Relaxed point defects in Sc6CN2 (C2/m)

Each is one defect in a periodic cell, named by the atoms that it adds and removes. Nearby atoms may have rearranged, and its site needn't be the most stable one. Unless it was free, the lattice is the bulk crystal's, which may come from another functional.

One interstitial He atom (C6HeN12Sc36), relaxed in r2SCAN with the lattice free:
55
Lattice="-14.3213 0 0.0248 8.76 -4.8893 -6.3997 -17.5201 0 12.7994" pbc="T T T"
Sc 1.326 -4.886 -4.845
N -3.627 -3.26 -4.236
Sc -8.688 -4.886 -3.617
Sc -1.512 -3.26 -3.634
He -5.364 -3.26 -2.722
Sc 3.181 -3.26 -2.736
N -9.026 -3.26 -2.108
Sc 0.352 -4.888 -1.523
Sc -6.881 -3.26 -1.477
Sc 0.352 -1.632 -1.523
Sc -2.131 -3.26 -0.621
Sc -9.314 -1.624 -0.597
C -14.278 -3.26 0.036
C -7.141 -1.627 0.031
Sc -4.962 -1.629 0.646
Sc -12.11 -3.26 0.662
Sc -12.113 -0.001 0.663
Sc -7.44 -3.26 1.562
Sc -14.587 -1.628 1.571
N -12.394 -4.882 2.18
N -5.254 -3.26 2.161
N -12.394 -1.637 2.18
N -5.256 0 2.166
Sc -10.26 -4.886 2.76
Sc -17.441 -3.26 2.77
Sc -10.26 -1.634 2.76
Sc -12.715 -3.26 3.682
Sc -5.572 -1.63 3.663
Sc -12.679 -0.039 3.67
N -17.762 -4.889 4.275
N -10.584 -3.26 4.26
N -17.762 -1.631 4.275
N -10.581 -0.01 4.261
Sc -8.404 -3.26 4.87
Sc -15.583 -1.627 4.889
Sc -10.888 -4.887 5.78
Sc -18.055 -3.26 5.788
Sc -10.888 -1.632 5.78
Sc -18.074 -0.007 5.802
C -23.041 -4.888 6.425
C -15.885 -3.26 6.418
C -23.041 -1.632 6.425
C -15.901 -0.003 6.43
Sc -13.718 -3.26 7.049
Sc -13.722 -0.001 7.046
Sc -20.873 -1.63 7.063
Sc -23.351 -3.26 7.918
Sc -16.194 -1.634 7.955
Sc -23.347 -0.003 7.971
N -14.016 -1.631 8.566
Sc -26.208 -1.633 9.183
Sc -21.439 -1.591 10.07
Sc -14.332 0 10.062
N -19.341 -1.62 10.661
Sc -24.343 -0.004 11.289

One interstitial O atom (C8N16OSc48), relaxed in r2SCAN with the lattice free:
73
Lattice="1.5799 -6.5088 -6.3581 -1.5799 -6.5088 6.3581 -14.2518 0 -0.0016" pbc="T T T"
C -12.667 -6.514 -6.347
Sc -10.497 -6.458 -5.768
Sc -5.873 -6.508 -4.808
N -10.813 -8.137 -4.195
N -3.69 -6.513 -4.199
N -10.798 -4.884 -4.211
Sc -8.707 -8.149 -3.613
Sc -1.561 -6.507 -3.616
Sc -8.674 -4.884 -3.594
Sc -11.147 -9.816 -2.653
Sc -4.001 -8.138 -2.702
Sc -11.133 -6.519 -2.727
Sc -4.007 -4.884 -2.704
Sc -11.133 -3.248 -2.727
N -9.024 -9.766 -2.106
N -1.873 -8.142 -2.12
N -9.01 -6.514 -2.121
N -1.877 -4.884 -2.119
N -9.01 -3.254 -2.121
Sc -13.871 -11.392 -1.489
Sc -6.849 -9.775 -1.501
Sc 0.295 -8.123 -1.513
Sc -6.825 -6.512 -1.503
Sc 0.299 -4.884 -1.51
Sc -6.825 -3.256 -1.503
Sc 0.295 -1.644 -1.513
O -11.604 -11.392 -1.05
Sc -9.366 -11.392 -0.609
Sc -2.154 -9.778 -0.607
Sc -9.297 -8.121 -0.594
Sc -2.174 -6.512 -0.606
Sc -9.304 -4.884 -0.599
Sc -2.174 -3.255 -0.606
Sc -9.297 -1.646 -0.594
C -7.148 -11.392 0.03
C -14.247 -9.762 0.011
C -7.138 -8.139 0.024
C -0.007 -6.511 0.024
C -7.137 -4.884 0.022
C -0.007 -3.256 0.024
C -7.138 -1.628 0.024
Sc -4.979 -11.392 0.646
Sc -12.077 -9.818 0.59
Sc -4.971 -8.138 0.646
Sc -4.967 -4.884 0.646
Sc -4.971 -1.629 0.646
Sc -12.099 -6.521 0.664
Sc -12.099 -3.247 0.664
Sc -14.562 -11.392 1.546
Sc -14.577 -4.884 1.536
Sc -7.453 -9.768 1.55
Sc -14.547 -8.147 1.551
Sc -7.439 -6.507 1.557
Sc -7.439 -3.26 1.557
Sc -14.547 -1.62 1.551
N -5.27 -9.763 2.159
N -12.393 -8.14 2.163
N -5.259 -6.512 2.165
N -12.407 -4.884 2.176
N -5.259 -3.255 2.165
Sc -3.141 -9.769 2.742
Sc -10.286 -8.127 2.745
Sc -10.267 -4.884 2.747
Sc -3.127 -6.505 2.751
Sc -3.127 -3.262 2.751
Sc -5.581 -8.138 3.656
Sc -12.727 -6.46 3.705
Sc -5.582 -4.884 3.653
N -3.453 -8.134 4.238
N -3.447 -4.884 4.236
N -10.604 -6.511 4.252
Sc -8.429 -6.501 4.857
Sc -3.734 -6.498 5.751

One interstitial F atom (C8FN16Sc48), relaxed in r2SCAN with the lattice free:
73
Lattice="1.5862 -6.5128 -6.3744 -1.5862 -6.5128 6.3744 -14.2684 0 0.0083" pbc="T T T"
Sc -10.516 -6.532 -5.741
Sc -5.85 -6.535 -4.843
N -10.811 -8.163 -4.226
N -3.673 -6.534 -4.233
N -10.832 -4.902 -4.216
Sc -8.678 -8.165 -3.635
Sc -1.552 -6.547 -3.647
Sc -8.689 -4.906 -3.639
F -13.472 -3.279 -3.183
Sc -11.127 -9.791 -2.726
Sc -3.998 -8.165 -2.739
Sc -11.125 -6.547 -2.727
Sc -3.987 -4.906 -2.735
Sc -11.111 -3.279 -2.728
N -1.844 -4.902 -2.158
N -9 -9.791 -2.139
N -1.866 -8.163 -2.148
N -9.003 -6.534 -2.14
N -9.005 -3.279 -2.139
Sc 0.31 -11.418 -1.532
Sc -6.823 -9.791 -1.529
Sc 0.31 -8.164 -1.532
Sc -6.826 -6.535 -1.531
Sc 0.307 -4.917 -1.52
Sc -6.826 -3.279 -1.532
Sc 0.307 -1.64 -1.52
Sc -9.295 -11.418 -0.623
Sc -2.17 -9.791 -0.642
Sc -9.295 -8.165 -0.623
Sc -2.16 -6.532 -0.633
Sc -9.3 -4.906 -0.627
Sc -2.165 -3.279 -0.632
Sc -9.3 -1.651 -0.627
C -7.128 -11.42 0.003
C -0.009 -9.791 0.011
C -7.128 -8.163 0.003
C -14.265 -6.535 0.005
C -7.135 -4.907 -0.002
C -14.254 -3.279 -0.011
C -7.135 -1.65 -0.002
C -14.265 -0.022 0.005
Sc -4.963 -11.419 0.628
Sc -12.098 -9.791 0.633
Sc -4.963 -8.164 0.628
Sc -12.102 -6.538 0.634
Sc -4.967 -4.905 0.624
Sc -12.093 -3.279 0.643
Sc -4.967 -1.652 0.624
Sc -14.569 -11.43 1.521
Sc -7.436 -9.791 1.532
Sc -14.569 -8.153 1.521
Sc -7.437 -6.535 1.532
Sc -14.573 -4.906 1.533
Sc -7.44 -3.279 1.53
Sc -14.573 -1.652 1.533
N -5.257 -9.791 2.14
N -5.259 -6.537 2.141
N -12.397 -4.907 2.148
N -5.263 -3.279 2.14
N -12.419 -8.168 2.159
Sc -3.151 -9.791 2.729
Sc -10.275 -8.164 2.735
Sc -3.138 -6.523 2.728
Sc -10.265 -4.906 2.739
Sc -3.136 -3.279 2.727
Sc -5.574 -8.164 3.64
Sc -12.711 -6.523 3.648
Sc -5.584 -4.906 3.636
N -3.43 -8.168 4.216
N -10.589 -6.537 4.234
N -3.452 -4.907 4.227
Sc -8.412 -6.535 4.843
Sc -3.747 -6.538 5.741

One interstitial B atom (BC8N16Sc48), relaxed in r2SCAN with the lattice free:
73
Lattice="1.5971 -6.5237 -6.3922 -1.5971 -6.5238 6.3922 -14.3005 0 0.025" pbc="T T T"
C 1.569 -6.526 -6.387
Sc -10.506 -6.526 -5.723
B -8.207 -6.526 -5.292
Sc -5.872 -6.526 -4.847
N -10.879 -8.183 -4.185
N -3.636 -6.526 -4.22
N -10.879 -4.87 -4.185
Sc -8.696 -8.123 -3.65
Sc -8.696 -4.93 -3.65
Sc -1.528 -6.526 -3.623
Sc -11.14 -9.784 -2.709
Sc -3.987 -8.154 -2.725
Sc -11.15 -6.526 -2.718
Sc -3.987 -4.899 -2.725
Sc -11.14 -3.268 -2.709
N -9.017 -9.794 -2.127
N -1.861 -8.159 -2.138
N -9.04 -6.526 -2.069
N -1.861 -4.894 -2.138
N -9.017 -3.259 -2.127
Sc 0.311 -11.421 -1.525
Sc -6.835 -9.791 -1.518
Sc 0.317 -8.155 -1.516
Sc -6.839 -6.526 -1.522
Sc 0.316 -4.898 -1.516
Sc -6.835 -3.262 -1.518
Sc 0.311 -1.632 -1.525
Sc -9.313 -11.448 -0.568
Sc -2.163 -9.786 -0.619
Sc -9.312 -8.166 -0.61
Sc -2.162 -6.526 -0.613
Sc -9.312 -4.887 -0.61
Sc -2.163 -3.267 -0.619
Sc -9.313 -1.605 -0.568
C -7.074 -11.392 -0.003
C -14.297 -9.786 0.037
C -7.136 -8.153 0.018
C -14.296 -6.526 0.042
C -7.136 -4.9 0.018
C -14.297 -3.266 0.037
C -7.074 -1.661 -0.003
Sc -4.972 -8.162 0.645
Sc -4.972 -4.891 0.645
Sc -4.959 -11.425 0.654
Sc -12.128 -9.801 0.661
Sc -12.129 -6.526 0.665
Sc -12.128 -3.252 0.661
Sc -4.959 -1.628 0.654
Sc -7.444 -9.798 1.544
Sc -7.443 -6.526 1.547
Sc -7.444 -3.255 1.544
Sc -14.61 -11.425 1.562
Sc -14.604 -8.16 1.567
Sc -14.604 -4.893 1.567
Sc -14.61 -1.628 1.562
N -5.259 -9.788 2.169
N -12.422 -8.156 2.187
N -5.264 -6.526 2.162
N -12.422 -4.897 2.187
N -5.259 -3.265 2.169
Sc -3.134 -9.784 2.761
Sc -10.287 -8.165 2.78
Sc -3.138 -6.526 2.755
Sc -10.287 -4.888 2.78
Sc -3.134 -3.269 2.761
Sc -5.591 -8.157 3.66
Sc -12.739 -6.526 3.685
Sc -5.591 -4.896 3.66
N -10.596 -6.526 4.215
N -3.463 -8.159 4.251
N -3.463 -4.894 4.251
Sc -8.425 -6.526 4.887
Sc -3.767 -6.526 5.765

One interstitial H atom (C8HN16Sc48), relaxed in r2SCAN with the lattice free:
73
Lattice="1.5863 -6.5128 -6.3684 -1.5863 -6.5128 6.3684 -14.2797 0 0.0057" pbc="T T T"
Sc -10.526 -6.529 -5.732
Sc -5.856 -6.53 -4.834
N -10.821 -8.16 -4.22
N -3.679 -6.531 -4.226
N -10.833 -4.901 -4.213
Sc -8.692 -8.159 -3.631
Sc -1.55 -6.534 -3.639
Sc -8.697 -4.902 -3.632
H -13.485 -3.275 -3.178
Sc -11.139 -9.787 -2.724
Sc -3.998 -8.159 -2.732
Sc -11.139 -6.534 -2.724
Sc -3.993 -4.902 -2.73
Sc -11.129 -3.275 -2.716
N -9.01 -9.787 -2.135
N -1.869 -8.16 -2.142
N -9.011 -6.531 -2.136
N -1.857 -4.901 -2.15
N -9.014 -3.275 -2.137
Sc 0.306 -11.411 -1.527
Sc -6.832 -9.787 -1.527
Sc 0.306 -8.164 -1.527
Sc -6.834 -6.53 -1.528
Sc 0.31 -4.918 -1.524
Sc -6.835 -3.275 -1.531
Sc 0.31 -1.631 -1.524
Sc -9.305 -11.415 -0.619
Sc -2.168 -9.787 -0.629
Sc -9.305 -8.16 -0.619
Sc -2.164 -6.529 -0.63
Sc -9.304 -4.904 -0.62
Sc -2.156 -3.275 -0.636
Sc -9.304 -1.645 -0.62
C -7.138 -11.416 0.004
C -0.01 -9.787 0.016
C -7.138 -8.159 0.004
C -14.278 -6.531 0.006
C -7.138 -4.903 0.002
C -14.265 -3.275 -0.009
C -7.138 -1.646 0.002
C -14.278 -0.018 0.006
Sc -4.972 -11.417 0.626
Sc -12.12 -9.787 0.642
Sc -4.972 -8.158 0.626
Sc -12.112 -6.533 0.636
Sc -4.97 -4.902 0.625
Sc -12.107 -3.275 0.635
Sc -4.97 -1.647 0.625
Sc -14.586 -11.431 1.53
Sc -7.44 -9.787 1.537
Sc -14.586 -8.144 1.53
Sc -7.442 -6.532 1.534
Sc -14.582 -4.898 1.533
Sc -7.444 -3.275 1.533
Sc -14.582 -1.651 1.533
N -5.262 -9.787 2.143
N -5.265 -6.531 2.142
N -12.407 -4.902 2.148
N -5.265 -3.275 2.141
N -12.419 -8.16 2.156
Sc -3.147 -9.787 2.722
Sc -10.283 -8.159 2.736
Sc -3.137 -6.528 2.73
Sc -10.278 -4.903 2.738
Sc -3.137 -3.275 2.73
Sc -5.579 -8.159 3.638
Sc -12.726 -6.528 3.645
Sc -5.584 -4.903 3.637
N -3.443 -8.16 4.219
N -10.597 -6.531 4.232
N -3.455 -4.902 4.226
Sc -8.42 -6.532 4.84
Sc -3.75 -6.533 5.738

One interstitial Cl atom (C8ClN16Sc48), relaxed in r2SCAN with the lattice free:
73
Lattice="1.6073 -6.5301 -6.4011 -1.6073 -6.5301 6.4011 -14.3415 0 0.0375" pbc="T T T"
Sc -10.659 -6.532 -5.729
Cl -8.209 -6.532 -5.305
Sc -5.756 -6.532 -4.858
N -10.882 -8.17 -4.206
N -3.633 -6.532 -4.241
N -10.882 -4.894 -4.206
Sc -8.765 -8.209 -3.561
Sc -1.531 -6.532 -3.643
Sc -8.765 -4.855 -3.561
Sc -11.189 -9.803 -2.712
Sc -3.984 -8.164 -2.744
Sc -11.196 -6.532 -2.702
Sc -3.984 -4.899 -2.744
Sc -11.189 -3.261 -2.712
N -1.865 -8.165 -2.151
N -1.865 -4.898 -2.151
N -9.038 -9.801 -2.128
N -9.05 -6.532 -2.109
N -9.038 -3.263 -2.128
Sc 0.299 -11.433 -1.533
Sc -6.835 -9.793 -1.522
Sc 0.309 -8.163 -1.533
Sc -6.856 -6.532 -1.513
Sc 0.309 -4.901 -1.533
Sc -6.835 -3.271 -1.522
Sc 0.299 -1.631 -1.533
Sc -9.293 -11.39 -0.67
Sc -9.293 -1.674 -0.67
Sc -2.168 -9.794 -0.633
Sc -9.334 -8.162 -0.598
Sc -2.165 -6.532 -0.628
Sc -9.334 -4.902 -0.598
Sc -2.168 -3.27 -0.633
C -7.126 -11.42 0.002
C -0.001 -9.798 -0.001
C -7.155 -8.163 0.015
C 0 -6.532 0
C -7.155 -4.901 0.015
C -0.001 -3.266 -0.001
C -7.126 -1.644 0.002
C -0.046 -0.002 -0.001
Sc -4.965 -11.42 0.634
Sc -4.982 -8.161 0.643
Sc -4.982 -4.903 0.643
Sc -4.965 -1.644 0.634
Sc -12.181 -9.796 0.671
Sc -12.173 -6.532 0.661
Sc -12.181 -3.268 0.671
Sc -7.449 -9.8 1.544
Sc -7.449 -3.264 1.544
Sc -14.667 -11.422 1.574
Sc -14.654 -8.161 1.569
Sc -7.459 -6.532 1.551
Sc -14.654 -4.903 1.569
Sc -14.667 -1.642 1.574
N -5.275 -9.797 2.161
N -12.469 -8.164 2.184
N -5.279 -6.532 2.159
N -12.469 -4.9 2.184
N -5.275 -3.267 2.161
Sc -3.154 -6.532 2.749
Sc -3.15 -9.792 2.754
Sc -10.327 -8.162 2.761
Sc -10.327 -4.902 2.761
Sc -3.15 -3.272 2.754
Sc -5.601 -8.162 3.656
Sc -12.778 -6.532 3.672
Sc -5.601 -4.902 3.656
N -3.476 -8.166 4.249
N -10.635 -6.532 4.249
N -3.476 -4.898 4.249
Sc -8.44 -6.532 4.87
Sc -3.791 -6.532 5.76

One interstitial Be atom (BeC8N16Sc48), relaxed in r2SCAN with the lattice free:
73
Lattice="1.6059 -6.532 -6.408 -1.6058 -6.5321 6.408 -14.3275 0 0.0378" pbc="T T T"
Sc -10.614 -6.534 -5.755
Be -8.207 -6.534 -5.326
Sc -5.787 -6.534 -4.859
N -3.632 -6.534 -4.258
N -10.927 -8.198 -4.209
N -10.927 -4.87 -4.209
Sc -1.537 -6.534 -3.656
Sc -8.75 -8.184 -3.612
Sc -8.75 -4.885 -3.612
Sc -3.988 -8.171 -2.752
Sc -11.175 -6.534 -2.757
Sc -3.988 -4.898 -2.752
Sc -11.19 -9.803 -2.742
Sc -11.19 -3.265 -2.742
N -9.046 -9.805 -2.152
N -1.869 -8.169 -2.166
N -1.869 -4.899 -2.166
N -9.046 -3.264 -2.152
N -9.077 -6.534 -2.075
Sc 0.287 -11.434 -1.558
Sc -6.875 -6.534 -1.562
Sc 0.287 -1.635 -1.558
Sc -6.84 -9.798 -1.535
Sc 0.309 -8.166 -1.543
Sc 0.309 -4.903 -1.543
Sc -6.84 -3.271 -1.535
Sc -9.319 -11.402 -0.66
Sc -9.319 -1.667 -0.66
Sc -2.175 -9.799 -0.648
Sc -9.343 -8.163 -0.619
Sc -2.17 -6.534 -0.639
Sc -9.343 -4.906 -0.619
Sc -2.175 -3.27 -0.648
C -7.093 -11.406 -0.026
C -0.011 -9.798 -0.017
C -7.163 -8.164 -0.003
C -0.008 -6.534 -0.01
C -7.163 -4.905 -0.003
C -0.011 -3.271 -0.017
C -7.093 -1.663 -0.026
Sc -4.967 -11.426 0.63
Sc -5.001 -8.173 0.624
Sc -5.001 -4.896 0.624
Sc -4.967 -1.643 0.63
Sc -12.158 -9.834 0.654
Sc -12.169 -6.534 0.659
Sc -12.158 -3.235 0.654
Sc -7.48 -9.831 1.521
Sc -7.47 -6.534 1.522
Sc -7.481 -3.238 1.521
Sc -14.669 -11.429 1.551
Sc -14.64 -8.17 1.554
Sc -14.64 -4.899 1.554
Sc -14.669 -1.639 1.551
N -5.291 -6.534 2.142
N -5.279 -9.797 2.15
N -12.466 -8.165 2.171
N -12.466 -4.904 2.171
N -5.279 -3.271 2.15
Sc -3.156 -9.794 2.743
Sc -10.327 -8.162 2.75
Sc -3.165 -6.534 2.734
Sc -10.327 -4.907 2.75
Sc -3.156 -3.275 2.743
Sc -5.62 -8.167 3.639
Sc -5.62 -4.902 3.639
Sc -12.766 -6.534 3.699
N -3.49 -8.168 4.233
N -10.624 -6.534 4.194
N -3.49 -4.901 4.233
Sc -8.467 -6.534 4.888
Sc -3.798 -6.534 5.749
C -1.661 -6.534 6.388

One interstitial Fe atom (C8FeN16Sc48), relaxed in r2SCAN with the lattice free:
73
Lattice="1.6139 -6.5272 -6.4068 -1.6138 -6.5272 6.4068 -14.3416 0 0.0521" pbc="T T T"
C 1.532 -6.555 -6.343
Sc -10.575 -6.52 -5.696
Sc -5.836 -6.528 -4.825
N -10.835 -8.16 -4.183
N -3.668 -6.532 -4.208
N -10.886 -4.898 -4.1
Sc -8.699 -8.159 -3.606
Sc -1.535 -6.531 -3.612
Sc -8.724 -4.898 -3.621
Sc -11.122 -9.823 -2.697
Sc -3.999 -8.157 -2.715
Sc -11.162 -6.536 -2.683
Sc -3.985 -4.898 -2.708
Sc -11.162 -3.26 -2.683
N -8.936 -9.771 -2.157
N -1.877 -8.162 -2.122
N -9.027 -6.533 -2.106
N -1.866 -4.898 -2.118
N -9.027 -3.263 -2.106
Sc 0.266 -11.425 -1.504
Sc -6.815 -9.792 -1.485
Sc 0.313 -8.19 -1.497
Sc -6.848 -6.526 -1.498
Sc 0.318 -4.898 -1.506
Sc -6.848 -3.27 -1.498
Sc 0.313 -1.606 -1.497
Fe -11.698 -11.425 -1
Sc -9.307 -11.425 -0.621
Sc -2.194 -9.791 -0.61
Sc -9.321 -8.187 -0.593
Sc -2.159 -6.532 -0.597
Sc -9.329 -4.898 -0.589
Sc -2.159 -3.264 -0.597
Sc -9.321 -1.609 -0.593
C -7.108 -11.425 0.049
C -7.152 -8.163 0.035
C -7.153 -4.898 0.035
C -7.152 -1.633 0.035
C -0.081 -9.768 0.064
C -14.329 -6.528 0.079
C -14.329 -3.268 0.079
Sc -4.971 -11.425 0.687
Sc -12.189 -9.803 0.71
Sc -4.988 -8.16 0.67
Sc -12.154 -6.534 0.689
Sc -4.996 -4.898 0.662
Sc -12.154 -3.262 0.689
Sc -4.988 -1.636 0.67
Sc -14.666 -11.425 1.614
Sc -7.45 -9.796 1.581
Sc -14.647 -8.155 1.615
Sc -7.474 -6.531 1.562
Sc -14.622 -4.898 1.625
Sc -7.474 -3.265 1.562
Sc -14.647 -1.641 1.615
N -12.391 -4.898 2.131
N -5.282 -9.791 2.199
N -12.449 -8.163 2.224
N -5.295 -6.534 2.189
N -5.295 -3.262 2.189
Sc -3.149 -9.792 2.795
Sc -10.313 -8.164 2.801
Sc -3.18 -6.529 2.775
Sc -10.282 -4.898 2.782
Sc -3.18 -3.267 2.775
Sc -5.613 -8.166 3.691
Sc -12.735 -6.5 3.709
Sc -5.631 -4.898 3.674
N -10.55 -6.553 4.25
N -3.491 -8.162 4.284
N -3.538 -4.898 4.271
Sc -8.429 -6.531 4.922
Sc -3.808 -6.532 5.797

One interstitial Co atom (C8CoN16Sc48), relaxed in r2SCAN with the lattice free:
73
Lattice="1.6122 -6.5259 -6.4034 -1.6122 -6.5259 6.4034 -14.343 0 0.0481" pbc="T T T"
Sc -10.543 -6.529 -5.754
Sc -5.858 -6.529 -4.874
N -10.787 -4.895 -4.299
N -10.838 -8.159 -4.217
N -3.681 -6.529 -4.248
Sc -1.564 -6.527 -3.661
Sc -8.673 -4.895 -3.656
Sc -8.696 -8.162 -3.637
Sc -4.014 -4.895 -2.759
Sc -11.161 -9.785 -2.712
Sc -4.001 -8.163 -2.748
Sc -11.126 -6.512 -2.739
Sc -11.126 -3.279 -2.739
N -1.879 -8.16 -2.153
N -8.951 -6.548 -2.184
N -1.92 -4.895 -2.161
N -8.951 -3.243 -2.184
N -9.025 -9.79 -2.138
Sc 0.317 -11.421 -1.538
Sc -6.847 -9.792 -1.531
Sc 0.312 -8.133 -1.53
Sc -6.818 -6.529 -1.521
Sc 0.255 -4.895 -1.543
Sc -6.818 -3.261 -1.521
Sc 0.312 -1.658 -1.53
Co -11.702 -4.895 -1.036
Sc -9.326 -11.421 -0.623
Sc -2.16 -9.788 -0.629
Sc -9.321 -8.137 -0.624
Sc -2.194 -6.532 -0.639
Sc -9.298 -4.895 -0.648
Sc -2.194 -3.259 -0.639
Sc -9.321 -1.653 -0.624
C -7.152 -11.421 0.003
C -14.333 -9.793 0.041
C -7.15 -8.159 0.002
C -0.073 -6.551 0.028
C -7.115 -4.895 0.01
C -0.073 -3.24 0.028
C -7.15 -1.631 0.002
Sc -4.995 -11.421 0.629
Sc -12.155 -9.788 0.649
Sc -4.987 -8.159 0.637
Sc -4.974 -4.895 0.648
Sc -4.987 -1.632 0.637
Sc -12.188 -6.529 0.681
Sc -12.188 -3.261 0.681
Sc -7.471 -9.787 1.53
Sc -7.453 -6.527 1.546
Sc -7.453 -3.264 1.546
Sc -14.625 -11.421 1.587
Sc -14.652 -8.165 1.577
Sc -14.662 -4.895 1.578
Sc -14.652 -1.625 1.577
N -5.293 -9.787 2.156
N -12.45 -8.157 2.187
N -5.282 -6.527 2.163
N -5.282 -3.263 2.163
N -12.493 -4.895 2.261
Sc -3.176 -9.789 2.742
Sc -10.334 -4.895 2.749
Sc -10.308 -8.154 2.766
Sc -3.151 -6.528 2.759
Sc -3.151 -3.262 2.759
Sc -5.613 -8.154 3.655
Sc -12.773 -6.531 3.691
Sc -5.602 -4.895 3.662
N -3.491 -8.156 4.25
N -10.637 -6.526 4.266
N -3.481 -4.895 4.252
Sc -8.459 -6.524 4.872
Sc -3.772 -6.529 5.774
C -15.945 -6.523 6.444

One interstitial Mg atom (C8MgN16Sc48), relaxed in r2SCAN with the lattice free:
73
Lattice="1.6332 -6.539 -6.425 -1.6333 -6.539 6.425 -14.4291 0.0001 0.0753" pbc="T T T"
Sc -10.61 -6.578 -5.773
Sc -5.868 -6.552 -4.878
N -10.771 -4.959 -4.356
N -10.896 -8.143 -4.151
N -3.715 -6.549 -4.245
Sc -1.597 -6.573 -3.663
Sc -8.61 -4.969 -3.703
Sc -8.727 -8.181 -3.595
Sc -10.808 -3.27 -3.077
Sc -4.034 -8.188 -2.747
Sc -11.172 -6.493 -2.741
Sc -4.041 -4.913 -2.749
Sc -11.205 -9.809 -2.633
N -8.889 -3.27 -2.217
N -9.045 -9.809 -2.094
N -1.91 -8.195 -2.148
N -9.042 -6.523 -2.139
N -1.955 -4.93 -2.145
Sc 0.113 -5.127 -1.579
Sc 0.282 -11.419 -1.549
Sc -6.876 -9.809 -1.502
Sc 0.282 -8.2 -1.549
Sc -6.864 -6.542 -1.516
Mg -12.6 -3.27 -1.489
Sc -6.822 -3.27 -1.52
Sc -9.336 -4.872 -0.665
Sc -9.336 -1.669 -0.665
Sc -9.349 -11.46 -0.612
Sc -2.183 -9.809 -0.613
Sc -9.349 -8.159 -0.612
Sc -2.238 -6.589 -0.603
Sc -2.161 -3.27 -0.629
C -0.039 -13.034 0.029
C -7.181 -11.448 0.02
C -7.181 -8.17 0.02
C -0.039 -6.584 0.029
C -7.186 -4.903 0.013
C -14.298 -3.27 -0.036
C -7.186 -1.638 0.013
C -14.42 -9.809 0.082
Sc -12.182 -9.809 0.531
Sc -5.026 -11.448 0.66
Sc -5.026 -8.17 0.66
Sc -12.243 -6.501 0.652
Sc -5.025 -4.902 0.658
Sc -5.025 -1.638 0.658
Sc -12.146 -3.27 0.987
Sc -7.49 -9.809 1.547
Sc -7.501 -6.527 1.547
Sc -7.514 -3.27 1.541
Sc -14.67 -11.422 1.63
Sc -14.67 -8.196 1.63
Sc -14.709 -4.895 1.586
Sc -14.709 -1.645 1.586
N -12.404 -8.121 2.069
N -5.327 -9.809 2.182
N -5.348 -6.531 2.18
N -5.34 -3.27 2.172
N -12.53 -4.936 2.274
Sc -10.243 -8.11 2.722
Sc -3.224 -9.809 2.783
Sc -3.23 -6.507 2.762
Sc -10.361 -4.899 2.83
Sc -3.216 -3.27 2.775
Sc -5.675 -8.166 3.676
Sc -12.806 -6.586 3.684
Sc -5.668 -4.892 3.678
N -3.588 -8.149 4.28
N -10.676 -6.557 4.286
N -3.543 -4.884 4.277
Sc -1.52 -7.953 4.846
Sc -8.497 -6.538 4.909
Sc -3.872 -6.49 5.822
